Relaxed structures from a DFT study of these cases:
- an O vacancy with added H and F near the interface of amorphous Al2O3 on amorphous InGaZnO4
- an O vacancy near the interface of amorphous Al2O3 on amorphous InGaZnO4

They can include metastable forms and reference structures, such as a clean host or a free molecule. Learned potentials proposed many of the starting structures, and made any amorphous part.

A periodic cell (Al52FGa20HIn20O157Zn20, charge +1, net moment 1 μB), relaxed in r2SCAN:
271
Lattice="11 0 0 0 11 0 0 0 25.6374" pbc="T T T"
Ga 8.296 3.635 0.114
O 7.625 9.484 0.221
O 0.241 9.873 0.169
H 8.669 6.104 0.369
In 2.595 3.935 0.475
O 5.791 7.165 0.61
Zn 6.78 0.151 0.7
Zn 3.573 0.529 0.713
O 9.005 5.394 0.935
O 1.424 7.761 0.955
O 5.805 3.198 1.136
Ga 5.7 5.261 1.078
In 3.683 7.561 1.058
O 3.843 5.426 1.244
In 9.411 9.23 1.208
In 0.182 6.138 1.364
O 3.013 2.195 1.615
O 9.062 2.831 1.555
Zn 10.981 2.84 1.567
O 3.328 9.754 1.558
O 0.317 0.904 1.66
Zn 1.459 9.703 1.833
O 5.551 0.336 2.177
O 0.942 4.36 2.227
O 9.703 7.512 2.475
Ga 5.808 2.105 2.568
O 8.791 10.621 2.634
O 6.424 5.538 2.833
Zn 8.412 5.9 3.038
O 4.383 7.723 3.076
Ga 10.412 0.34 3.165
Ga 2.885 2.018 3.433
Zn 8.824 2.883 3.486
O 1.091 6.674 3.518
O 0.407 9.706 3.476
In 4.344 9.906 3.454
O 7.165 1.981 3.795
O 4.619 2.69 3.883
Zn 5.027 4.724 4.023
Ga 1.35 4.81 4.005
Ga 10.784 7.935 3.964
O 2.894 0.314 4.062
O 9.315 4.587 4.186
Zn 2.926 7.106 4.239
In 6.092 7.403 4.336
O 10.085 1.579 4.425
O 1.71 2.96 4.43
O 6.147 9.484 4.394
In 7.597 10.968 4.45
O 3.207 5.195 4.553
O 8.002 6.943 4.978
Zn 1.648 10.138 5.019
O 3.024 8.797 5.123
Ga 5.716 2.4 5.531
O 6.207 4.197 5.518
Zn 0.104 2.773 5.667
O 10.748 8.044 5.743
O 8.967 10.158 5.8
O 0.802 4.848 5.854
In 8.297 4.994 5.951
O 6.678 0.964 6.102
O 5.116 6.794 6.112
In 2.76 3.985 6.355
O 4.117 2.273 6.557
In 8.77 8.235 6.694
Zn 0.32 6.46 6.763
O 0.998 10.672 6.767
In 3.946 8.254 6.957
In 9.948 0.409 7.142
Zn 2.75 0.857 7.102
O 9.709 2.536 7.122
O 1.469 2.484 7.189
Zn 5.65 5.352 7.381
O 9.431 6.252 7.378
O 4.204 10.345 7.366
O 1.841 7.549 7.596
O 7.434 4.431 7.782
O 7.014 8.781 7.788
In 6.369 10.816 7.803
Ga 0.922 9.154 7.857
O 3.974 4.476 7.995
O 10.184 8.908 8.447
O 8.353 0.359 8.529
In 8.021 2.558 8.545
Ga 4.34 2.689 8.529
O 6.008 1.888 8.661
In 0.219 3.069 8.787
Zn 8.515 5.535 9.018
O 3.284 1.141 9.096
O 4.217 8.264 9.085
O 10.857 1 9.3
O 5.935 6.051 9.286
Ga 3.86 10.156 9.276
O 1.959 9.689 9.357
Zn 2.264 7.519 9.586
In 6.323 8.106 9.649
O 9.436 3.854 9.65
Zn 1.575 0.497 9.975
O 1.652 3.895 10.017
O 5.629 10.403 9.95
Ga 9.994 7.945 10.063
O 8.319 7.094 10.208
Ga 4.692 5.242 10.349
O 4.494 3.377 10.383
O 0.471 6.924 10.379
In 9.301 0.222 10.509
Zn 5.955 1.422 10.584
O 7.888 1.782 10.703
O 3.185 6.338 10.787
Ga 2.83 2.979 11.185
O 9.758 9.358 11.281
O 2.077 1.365 11.589
In 1.198 5.328 11.613
In 9.138 3.088 11.696
O 3.417 9.315 11.785
O 5.41 5.879 12.029
Zn 7.488 6.367 11.962
Ga 4.226 7.468 11.97
O 5.927 8.409 11.981
Zn 5.08 10.294 12.243
O 5.138 1.215 12.287
O 10.968 3.648 12.294
O 10.053 1.009 12.472
O 8.1 4.665 12.481
O 2.791 4.156 12.576
Ga 0.862 1.23 12.93
Ga 9.81 8.908 13.078
O 8.314 7.755 13.253
Ga 2.301 9.11 13.265
Zn 4.333 4.837 13.419
O 0.555 8.264 13.394
O 3.241 7.344 13.496
O 0.578 5.597 13.647
Ga 5.932 2.005 13.695
O 7.796 2.192 13.767
Ga 6.692 8.439 13.789
O 1.493 10.737 13.824
O 5.859 3.81 14.041
O 6.28 10.197 14.047
Al 0.043 3.982 14.09
Al 7.717 4.074 14.093
O 0.759 2.351 14.35
O 9.514 9.983 14.541
Al 0.655 6.985 14.631
In 9.317 1.102 14.765
O 9.405 3.811 14.865
O 7.438 5.578 15.077
O 3.081 9.236 15.082
O 5.721 7.602 15.229
O 4.105 5.683 15.326
Al 3.627 7.508 15.302
O 5.332 1.441 15.392
O 10.206 7.258 15.582
Al 1.891 10.44 15.564
O 1.965 6.769 15.747
Al 6.2 10.921 15.655
O 3.04 3.365 15.775
Al 5.796 5.696 15.838
O 0.662 4.237 16.013
Al 2.441 5.028 16.045
Al 8.657 6.494 16.023
Al 9.811 8.998 16.01
Al 1.367 2.486 16.065
O 7.844 0.309 16.215
O 2.205 0.967 16.288
O 8.178 8.25 16.33
Al 4.58 2.759 16.387
O 0.444 9.678 16.352
O 10.495 1.874 16.532
Al 9.782 3.581 16.684
O 5.711 4.109 16.796
O 5.535 9.75 16.784
Al 6.507 8.212 16.92
O 8.051 2.832 17.238
O 8.936 5.172 17.201
O 3.954 7.665 17.264
O 6.635 6.386 17.389
Al 7.267 4.359 17.615
O 2.715 10.161 17.725
Al 7.889 1.168 17.758
O 2.497 5.192 17.822
Al 4.176 9.314 17.808
O 4.252 1.926 17.898
O 1.523 2.573 18.044
Al 2.608 1.032 18.122
Al 0.974 9.579 18.061
Al 2.719 6.865 18.282
O 10.308 3.525 18.518
O 1.361 7.934 18.535
O 6.464 0.544 18.627
Al 10.864 1.79 18.614
O 10.187 9.09 18.566
Al 1.161 4.29 18.652
O 6.764 8.507 18.699
O 0.842 0.205 18.824
O 9.294 0.833 18.769
O 0.132 5.729 18.971
Al 7.225 6.8 19.138
O 7.486 4.734 19.339
Al 9.46 5.04 19.27
Al 10.703 7.438 19.286
Al 5.076 1.504 19.425
O 8.954 6.83 19.372
O 4.566 9.354 19.598
Al 9.484 10.311 19.634
Al 6.386 9.984 19.742
O 3.337 0.864 19.88
O 3.483 6.733 19.887
O 1.931 4.215 20.323
O 5.969 6.397 20.336
O 5.953 2.819 20.378
O 0.45 1.924 20.454
O 7.99 10.182 20.48
Al 0.969 0.206 20.703
Al 6.151 4.636 20.745
Al 4.855 7.768 20.668
O 2.043 9.743 20.833
O 5.587 0.355 20.883
Al 3.735 10.427 20.928
O 9.749 4.701 21.032
Al 2.987 5.469 21.009
O 0.119 7.484 21.013
O 10.435 10.382 21.075
O 6.202 8.777 21.436
Al 1.337 2.994 21.47
O 4.401 4.566 21.61
Al 6.542 1.702 21.697
Al 1.683 8.149 21.736
Al 0.117 5.771 21.841
O 3.651 8.276 21.945
O 1.898 6.302 22.11
Al 7.599 9.587 22.078
O 8.228 2.224 22.185
Al 8.803 3.971 22.337
O 7.193 4.787 22.269
O 1.016 0.432 22.538
O 2.724 2.407 22.472
O 0.562 4.02 22.639
O 3.87 10.891 22.74
Al 10.628 10.224 22.841
Al 4.147 3.354 22.877
O 9.063 9.074 22.934
O 7.093 0.088 23.044
O 5.606 2.354 23.076
O 10.082 6.063 23.23
Al 2.485 0.831 23.31
O 0.767 8.816 23.296
O 5.092 6.446 23.536
Al 4.274 7.942 23.54
Al 8.427 1.293 23.727
Al 6.614 5.715 23.672
Al 9.308 7.495 23.657
Al 5.37 10.834 23.68
O 9.936 0.442 24.121
O 9.286 3.674 24.1
O 7.655 7.101 24.176
O 5.51 9.128 24.16
Al 0.059 4.021 24.299
O 4.067 3.47 24.641
O 3.028 8.183 24.72
O 2.128 0.472 24.967
Al 5.683 2.612 25
Al 1.331 8.602 24.969
O 7.481 1.907 25.112
O 6.713 4.587 25.073
O 5.164 0.794 25.152
Al 6.641 8.206 25.164
O 0.507 2.567 25.253
O 0.989 5.14 25.299
F 9.977 7.703 25.284
Al 0.393 0.746 25.431

A periodic cell (Al52FGa20HIn20O157Zn20, charge +1, net moment 1 μB), relaxed in r2SCAN:
271
Lattice="11 0 0 0 11 0 0 0 25.6374" pbc="T T T"
Ga 8.319 3.767 0.217
In 2.521 3.945 0.43
O 7.469 9.445 0.395
Zn 6.886 0.279 0.585
O 5.753 7.127 0.621
Zn 3.681 0.592 0.752
O 9.062 5.355 0.956
O 1.374 7.711 1.028
O 5.811 3.211 1.138
Ga 5.656 5.233 1.069
In 3.624 7.508 1.066
O 3.803 5.385 1.283
In 0.015 6.149 1.358
O 0.228 0.873 1.52
O 3.328 9.754 1.506
O 2.972 2.226 1.625
O 8.971 2.713 1.591
Zn 10.89 2.86 1.612
Zn 1.424 9.577 1.78
O 5.544 0.383 2.093
O 0.879 4.38 2.229
In 7.902 8.735 2.317
Ga 5.815 2.12 2.573
O 9.6 7.421 2.683
Zn 8.41 5.651 2.824
O 8.654 10.617 2.763
O 6.377 5.477 2.857
Ga 10.35 0.241 2.999
O 4.356 7.713 3.089
Ga 2.868 2.01 3.423
O 0.412 9.696 3.449
In 4.398 9.896 3.356
Zn 8.818 2.826 3.518
O 1.088 6.682 3.604
O 7.097 2.035 3.897
O 4.593 2.685 3.879
O 2.97 0.301 4.044
Zn 4.962 4.683 4.012
Ga 1.319 4.806 3.997
Ga 10.784 7.935 4.016
O 6.387 9.404 4.008
O 9.238 4.545 4.221
O 10.084 1.482 4.324
Zn 2.908 7.115 4.277
In 6.072 7.291 4.343
O 1.679 2.935 4.424
In 7.664 0.065 4.59
O 3.17 5.181 4.576
Zn 1.679 10.159 4.958
O 3.059 8.819 5.146
O 7.915 6.971 5.213
Ga 5.68 2.395 5.523
Zn 0.075 2.658 5.627
O 6.131 4.207 5.569
O 10.769 8.075 5.812
O 0.76 4.801 5.853
O 8.944 10.154 5.933
In 8.27 5.014 5.97
O 6.553 0.9 6.135
O 5.068 6.795 6.123
In 2.715 3.95 6.344
O 4.08 2.249 6.558
Zn 0.317 6.42 6.746
O 1.021 10.645 6.74
In 8.755 8.214 6.772
In 3.929 8.248 6.992
Zn 2.746 0.815 7.111
O 9.695 2.45 7.111
O 1.437 2.434 7.177
In 9.983 0.336 7.279
Zn 5.616 5.316 7.364
O 9.47 6.232 7.432
O 4.204 10.326 7.412
O 1.856 7.497 7.597
O 7.444 4.417 7.794
Ga 0.916 9.09 7.771
O 6.997 8.789 7.856
In 6.345 10.815 7.894
O 3.929 4.455 7.987
Ga 4.31 2.675 8.516
O 10.19 8.933 8.455
O 8.325 0.351 8.599
In 8.018 2.546 8.552
O 5.994 1.903 8.668
In 0.218 3.046 8.772
Zn 8.534 5.513 9.035
O 3.256 1.133 9.103
O 4.213 8.255 9.125
O 10.835 0.977 9.323
O 5.906 6.024 9.263
O 1.933 9.657 9.313
Ga 3.837 10.139 9.32
O 9.447 3.824 9.643
Zn 2.236 7.529 9.599
In 6.306 8.063 9.677
Zn 1.555 0.448 9.977
O 1.64 3.882 10.005
O 5.591 10.436 10.003
Ga 9.985 7.956 10.068
O 8.316 7.085 10.207
Ga 4.666 5.229 10.341
O 4.48 3.361 10.375
O 0.452 6.927 10.381
In 9.266 0.239 10.569
Zn 5.915 1.495 10.607
O 7.862 1.808 10.73
O 3.163 6.332 10.784
Ga 2.812 2.96 11.175
O 9.748 9.364 11.287
O 2.05 1.35 11.574
In 1.202 5.329 11.607
In 9.142 3.098 11.706
O 3.408 9.326 11.763
O 5.399 5.88 12.007
Zn 7.479 6.372 11.976
Ga 4.217 7.469 11.957
O 5.925 8.406 11.967
Zn 5.088 10.309 12.216
O 5.114 1.234 12.307
O 10.967 3.669 12.288
O 10.054 1.024 12.486
O 8.097 4.671 12.472
O 2.798 4.151 12.554
Ga 0.869 1.227 12.945
Ga 9.816 8.902 13.085
O 8.31 7.764 13.241
Ga 2.308 9.122 13.265
Zn 4.332 4.832 13.416
O 0.562 8.267 13.386
O 3.246 7.358 13.486
O 0.604 5.605 13.645
Ga 5.933 2.015 13.705
O 7.798 2.199 13.77
Ga 6.695 8.454 13.787
O 1.497 10.74 13.835
O 5.868 3.823 14.03
O 6.29 10.215 14.032
Al 0.059 3.995 14.088
Al 7.724 4.082 14.09
O 0.812 2.385 14.329
O 9.523 9.985 14.537
Al 0.665 6.993 14.632
In 9.309 1.101 14.775
O 9.418 3.821 14.849
O 7.447 5.593 15.059
O 3.099 9.248 15.067
O 5.728 7.615 15.213
O 4.12 5.694 15.308
Al 3.644 7.522 15.295
O 5.344 1.45 15.4
O 10.212 7.264 15.578
Al 1.915 10.446 15.581
O 1.981 6.782 15.739
Al 6.21 10.929 15.652
O 3.058 3.377 15.771
Al 5.809 5.706 15.83
O 0.676 4.246 16.014
Al 2.46 5.04 16.034
Al 8.658 6.502 16.025
Al 9.823 9.008 16.014
Al 1.383 2.496 16.056
O 7.856 0.301 16.215
O 2.228 0.982 16.283
O 8.186 8.262 16.316
Al 4.589 2.765 16.398
O 0.456 9.687 16.351
O 10.506 1.876 16.491
Al 9.788 3.573 16.671
O 5.722 4.118 16.787
O 5.542 9.757 16.77
Al 6.519 8.227 16.915
O 8.06 2.821 17.218
O 8.934 5.161 17.183
O 3.972 7.677 17.246
O 6.649 6.401 17.369
Al 7.276 4.343 17.61
O 2.729 10.168 17.703
Al 7.906 1.161 17.763
O 2.527 5.204 17.806
Al 4.192 9.323 17.81
O 4.268 1.939 17.912
O 1.528 2.583 18.034
Al 2.622 1.044 18.124
Al 0.988 9.593 18.064
Al 2.734 6.88 18.262
O 10.31 3.52 18.505
O 1.373 7.944 18.513
O 6.482 0.544 18.618
Al 10.885 1.8 18.643
Al 1.164 4.312 18.605
O 10.203 9.109 18.567
O 6.782 8.521 18.687
O 0.865 0.221 18.823
O 9.321 0.84 18.766
O 0.122 5.744 18.862
Al 7.231 6.814 19.123
Al 9.467 5.057 19.22
Al 10.709 7.44 19.244
O 7.5 4.731 19.325
O 8.959 6.84 19.327
Al 5.103 1.514 19.439
O 4.584 9.351 19.59
Al 9.514 10.327 19.656
Al 6.41 9.986 19.753
O 3.327 0.874 19.881
O 3.488 6.764 19.868
O 1.906 4.261 20.287
O 5.979 6.398 20.31
O 5.988 2.804 20.403
O 0.471 1.929 20.47
O 8.016 10.202 20.488
Al 1.02 0.21 20.709
Al 6.163 4.632 20.736
Al 4.883 7.775 20.673
O 2.076 9.73 20.793
O 5.573 0.35 20.853
Al 3.765 10.436 20.914
O 9.776 4.744 20.991
Al 2.994 5.489 20.97
O 0.128 7.446 20.966
O 10.479 10.399 21.09
Al 1.348 3.044 21.446
O 6.241 8.782 21.421
O 4.415 4.604 21.562
Al 1.705 8.142 21.688
Al 6.569 1.647 21.759
Al 0.126 5.785 21.825
O 3.672 8.26 21.948
O 8.272 2.24 22.142
O 1.911 6.297 22.095
Al 7.623 9.625 22.1
O 7.231 4.827 22.246
Al 8.809 3.99 22.256
O 2.769 2.487 22.402
O 1.104 0.407 22.554
O 0.556 4.043 22.627
O 3.894 10.906 22.726
Al 4.181 3.436 22.871
Al 10.686 10.214 22.86
O 7.022 0.104 22.991
O 9.095 9.1 22.97
O 5.648 2.46 23.068
Al 2.573 0.938 23.249
O 0.788 8.734 23.195
O 10.088 6.013 23.281
O 5.138 6.415 23.523
Al 4.244 7.865 23.548
Al 6.677 5.731 23.677
Al 9.35 7.514 23.725
Al 5.376 10.791 23.691
Al 8.683 1.659 23.802
O 9.276 3.554 24.05
O 10.051 0.554 24.133
O 7.68 7.147 24.18
O 5.436 9.088 24.187
Al 0.006 4.233 24.269
O 4.069 3.528 24.636
O 2.952 7.949 24.703
O 2.259 0.865 24.945
Al 1.208 8.245 24.887
Al 5.717 2.663 24.964
O 5.194 0.836 25.105
O 7.515 1.945 25.119
O 6.72 4.579 25.061
F 10.324 7.859 25.163
Al 6.605 8.188 25.173
H 1.774 10.394 25.192
Al 0.45 0.955 25.346
O 0.489 2.782 25.296
O 0.998 5.313 25.262
O 0.908 9.973 25.472

A periodic cell (Al52FGa20HIn20O157Zn20), relaxed in r2SCAN:
271
Lattice="11 0 0 0 11 0 0 0 25.6374" pbc="T T T"
O 0.253 10.131 0.002
H 10.34 9.839 0.104
Ga 8.265 3.752 0.215
O 7.564 9.438 0.353
In 2.538 3.883 0.456
O 5.723 7.102 0.52
Zn 6.883 0.235 0.668
Zn 3.599 0.523 0.735
O 9.101 5.317 0.904
O 1.395 7.717 0.92
Ga 5.632 5.212 1.012
O 5.776 3.167 1.091
In 3.659 7.555 1.111
O 3.778 5.387 1.244
In 10.973 6.244 1.373
O 0.206 1.115 1.616
O 3.056 2.199 1.648
O 8.907 2.745 1.625
Zn 10.805 3.035 1.648
Zn 1.316 9.573 1.557
O 3.239 9.766 1.571
O 0.954 4.501 2.117
O 5.535 0.336 2.158
In 7.872 8.685 2.332
Ga 5.703 2.12 2.553
O 6.418 5.392 2.722
O 9.643 7.383 2.666
Zn 8.377 5.627 2.773
O 8.577 10.657 2.766
Ga 10.287 0.308 2.991
O 4.414 7.792 3.099
O 0.36 9.737 3.347
Ga 2.846 2.065 3.444
In 4.264 9.976 3.473
Zn 8.748 2.82 3.564
O 1.154 6.764 3.563
O 7.011 2.05 3.875
O 4.566 2.767 3.89
Ga 1.382 4.906 3.936
Zn 5.049 4.821 3.977
Ga 10.807 7.978 3.982
O 2.876 0.413 4.19
O 9.237 4.558 4.201
O 1.609 3.042 4.32
Zn 2.991 7.154 4.292
O 10.039 1.497 4.385
In 6.207 7.639 4.365
O 3.224 5.221 4.54
In 7.547 0.084 4.61
O 5.925 9.748 4.745
Zn 1.531 10.183 4.913
O 2.944 8.876 5.126
O 7.94 7.027 5.319
Ga 5.751 2.507 5.497
O 6.175 4.321 5.537
Zn 0.076 2.788 5.57
O 0.819 4.906 5.809
O 10.789 8.145 5.775
O 8.907 10.182 5.905
In 8.308 5.073 5.969
O 5.072 6.896 6.032
O 6.848 1.235 6.285
In 2.76 4.037 6.318
O 4.147 2.333 6.538
Zn 0.368 6.506 6.732
O 0.993 10.719 6.729
In 8.804 8.266 6.809
In 3.97 8.372 6.908
Zn 2.768 0.902 7.002
In 9.965 0.447 7.146
O 1.475 2.519 7.109
O 9.739 2.567 7.084
Zn 5.631 5.432 7.305
O 4.246 10.441 7.355
O 9.543 6.261 7.452
O 1.872 7.59 7.586
O 7.444 4.478 7.784
Ga 0.93 9.181 7.784
In 6.389 10.882 7.816
O 7.036 8.864 7.883
O 3.967 4.528 7.977
In 8.003 2.576 8.473
Ga 4.338 2.731 8.497
O 10.213 8.959 8.468
O 8.376 0.404 8.558
O 5.997 1.934 8.718
In 0.231 3.102 8.719
Zn 8.555 5.543 9.02
O 4.216 8.342 9.049
O 3.255 1.204 9.051
O 5.906 6.107 9.232
Ga 3.857 10.237 9.24
O 10.859 1.046 9.286
O 1.963 9.739 9.305
O 9.44 3.839 9.614
Zn 2.282 7.596 9.568
In 6.293 8.139 9.67
Zn 1.572 0.535 9.941
O 1.638 3.919 9.987
O 5.586 10.47 9.995
Ga 10.004 7.966 10.059
O 8.333 7.103 10.204
Ga 4.672 5.276 10.287
O 4.476 3.415 10.36
O 0.493 6.975 10.396
In 9.316 0.257 10.515
Zn 5.952 1.498 10.62
O 7.893 1.792 10.732
O 3.184 6.381 10.757
Ga 2.815 2.998 11.153
O 9.766 9.384 11.277
O 2.08 1.375 11.573
In 1.215 5.364 11.598
In 9.164 3.114 11.653
O 3.399 9.311 11.802
Zn 7.485 6.364 11.942
O 5.415 5.894 11.982
Ga 4.222 7.479 11.965
O 5.921 8.43 11.958
Zn 5.068 10.322 12.191
O 5.119 1.245 12.31
O 10.976 3.692 12.264
O 10.083 1.032 12.496
O 2.804 4.187 12.535
O 8.101 4.661 12.457
Ga 0.899 1.223 12.946
Ga 9.816 8.891 13.062
O 8.307 7.757 13.223
Ga 2.302 9.099 13.286
Zn 4.349 4.848 13.386
O 0.557 8.251 13.412
O 3.256 7.324 13.499
Ga 5.925 2.016 13.72
O 0.624 5.593 13.661
O 7.785 2.188 13.791
Ga 6.692 8.449 13.773
O 1.499 10.73 13.853
O 5.871 3.83 14.029
O 6.285 10.204 14.04
Al 0.072 3.98 14.061
Al 7.743 4.067 14.073
O 0.893 2.415 14.306
O 9.52 9.963 14.52
In 9.299 1.074 14.75
Al 0.664 6.971 14.655
O 9.441 3.806 14.831
O 7.464 5.566 15.057
O 3.075 9.21 15.091
O 5.73 7.591 15.205
O 4.124 5.664 15.324
Al 3.647 7.488 15.306
O 5.346 1.433 15.414
O 10.207 7.235 15.595
Al 1.899 10.418 15.6
Al 6.211 10.906 15.661
O 3.061 3.346 15.806
Al 5.821 5.661 15.816
O 1.984 6.749 15.759
Al 8.649 6.476 16.049
Al 9.812 8.987 15.99
Al 1.383 2.463 16.057
O 0.679 4.215 16.064
Al 2.467 5.01 16.055
O 7.863 0.258 16.221
O 2.224 0.95 16.308
O 8.185 8.246 16.317
O 10.512 1.839 16.432
Al 4.587 2.729 16.425
O 0.434 9.668 16.374
Al 9.811 3.531 16.655
O 5.731 4.08 16.791
O 5.531 9.731 16.774
Al 6.513 8.201 16.908
O 8.077 2.768 17.213
O 8.94 5.112 17.184
O 6.67 6.374 17.349
O 3.982 7.644 17.265
Al 7.289 4.283 17.603
O 2.721 10.13 17.723
Al 7.924 1.111 17.774
O 2.542 5.17 17.832
Al 4.192 9.292 17.829
O 4.268 1.893 17.933
O 1.524 2.536 18.072
Al 0.978 9.56 18.089
Al 2.62 1.002 18.154
Al 2.742 6.849 18.283
O 10.311 3.47 18.508
O 1.371 7.903 18.502
O 6.495 0.497 18.63
Al 1.16 4.279 18.601
O 10.214 9.079 18.622
Al 10.898 1.768 18.718
O 6.788 8.485 18.683
O 9.337 0.804 18.791
O 0.114 5.707 18.846
O 0.864 0.182 18.87
Al 7.226 6.774 19.111
Al 9.461 5.015 19.199
Al 10.71 7.403 19.241
O 7.5 4.681 19.313
O 8.957 6.799 19.32
Al 5.105 1.45 19.456
O 4.591 9.301 19.604
Al 9.533 10.296 19.71
Al 6.418 9.934 19.77
O 3.336 0.813 19.901
O 3.467 6.737 19.907
O 1.862 4.243 20.313
O 5.96 6.34 20.273
O 5.993 2.745 20.402
O 0.462 1.875 20.534
O 8.021 10.175 20.51
Al 6.151 4.576 20.721
Al 4.896 7.726 20.697
Al 1.011 0.146 20.767
O 2.064 9.672 20.802
O 5.573 0.289 20.866
O 9.781 4.696 20.963
Al 2.986 5.447 20.993
O 0.152 7.399 20.959
Al 3.763 10.369 20.958
O 10.476 10.335 21.164
O 6.278 8.722 21.42
Al 1.333 3.014 21.485
O 4.387 4.503 21.527
Al 1.709 8.108 21.718
Al 6.569 1.594 21.765
Al 0.122 5.744 21.784
O 3.692 8.29 21.954
O 8.256 2.228 22.13
O 1.923 6.272 22.139
Al 7.636 9.6 22.127
Al 8.804 3.969 22.234
O 7.228 4.787 22.211
O 2.722 2.414 22.445
O 1.13 0.279 22.595
O 0.553 4.055 22.634
O 3.892 10.887 22.767
Al 4.156 3.36 22.859
O 7.013 0.078 22.99
O 9.107 9.098 23.033
Al 10.72 10.161 22.973
O 5.623 2.392 23.069
O 10.043 5.99 23.22
Al 2.543 0.863 23.341
O 5.163 6.372 23.299
O 0.802 8.561 23.311
Al 4.322 7.828 23.523
Al 6.675 5.707 23.632
Al 9.334 7.487 23.743
Al 5.382 10.775 23.714
Al 8.681 1.706 23.799
O 9.268 3.57 24.036
O 10.066 0.68 24.099
O 7.655 7.125 24.138
Al 10.961 4.375 24.247
O 5.469 9.066 24.181
O 4.05 3.495 24.619
Al 1.33 7.487 24.728
O 3.07 7.724 24.692
O 2.16 0.838 25.015
Al 5.692 2.605 24.963
O 6.696 4.575 25.03
O 0.942 5.669 25.047
O 5.181 0.787 25.145
O 7.501 1.943 25.11
F 10.157 7.744 25.248
Al 6.651 8.19 25.176
O 0.568 3.002 25.338
Al 0.423 0.998 25.431
